Relaxed surfaces of CuS2 (Pa-3)

Miller indices refer to the conventional cell with roughly a = 5.7 Å. A slab's termination, or an adsorbate's site, needn't be the most stable one. Unless it was free, the lattice is the bulk crystal's, which may come from another functional.

A (100) slab (8 Cu and 16 S atoms), relaxed in r2SCAN+rVV10:
24
Lattice="5.7572 0 0 0 5.7572 0 0 0 23.9436" pbc="T T F"
S 2.25 0.687 7.04
S 0.628 3.566 7.04
Cu 0.091 0.014 7.792
Cu 2.787 2.892 7.792
S 5.164 2.322 8.105
S 3.472 5.201 8.105
S 2.278 2.234 9.997
S 0.601 5.112 9.997
Cu 5.742 2.837 10.516
Cu 2.894 5.715 10.516
S 5.168 0.542 11.13
S 3.468 3.421 11.13
S 2.29 0.542 12.814
S 0.589 3.421 12.814
Cu 2.863 2.837 13.428
Cu 0.015 5.715 13.428
S 5.156 2.234 13.946
S 3.479 5.112 13.946
S 2.286 2.322 15.839
S 0.593 5.201 15.839
Cu 2.97 0.014 16.151
Cu 5.666 2.892 16.151
S 5.129 0.687 16.903
S 3.507 3.566 16.903

A (210) slab (16 Cu and 32 S atoms), relaxed in r2SCAN+rVV10:
48
Lattice="5.7572 0 0 0 12.8735 0 0 0 26.0055" pbc="T T F"
S 2.108 11.433 6.968
Cu 0.122 11.319 8.082
S 3.449 11.091 8.457
S 3.543 1.788 8.847
S 5.107 8.031 8.949
Cu 2.939 8.899 9.347
S 2.183 3.214 9.355
S 0.612 9.554 9.417
S 0.652 0.111 9.54
Cu 0.005 2.291 9.502
S 2.217 6.702 9.654
Cu 2.957 12.793 10.315
Cu 5.744 6.548 10.607
S 5.206 12.507 11.125
S 3.452 6.116 11.155
S 5.12 3.13 11.492
Cu 2.802 3.85 11.626
S 3.515 9.476 11.569
Cu 0.036 10.255 11.73
S 0.548 4.711 11.997
S 2.337 11.074 11.966
S 2.297 1.5 12.088
S 0.622 8.034 12.37
Cu 0.016 1.307 12.934
Cu 2.895 7.705 13.071
S 3.501 0.978 13.635
S 5.176 7.511 13.918
S 3.427 4.301 14.009
S 5.216 10.811 14.039
Cu 2.915 11.63 14.275
Cu 5.68 5.162 14.379
S 0.636 12.409 14.437
S 2.242 5.881 14.513
S 0.573 2.896 14.85
S 2.327 9.378 14.881
Cu 2.865 2.464 15.398
Cu 0.079 9.092 15.69
S 5.096 2.31 16.352
Cu 2.884 6.721 16.504
S 3.53 8.901 16.466
S 3.49 12.331 16.589
Cu 0.06 0.112 16.659
S 5.062 5.797 16.651
S 2.229 0.981 17.057
S 0.664 7.223 17.158
S 0.57 10.794 17.549
Cu 3.001 10.566 17.923
S 4.986 10.452 19.038
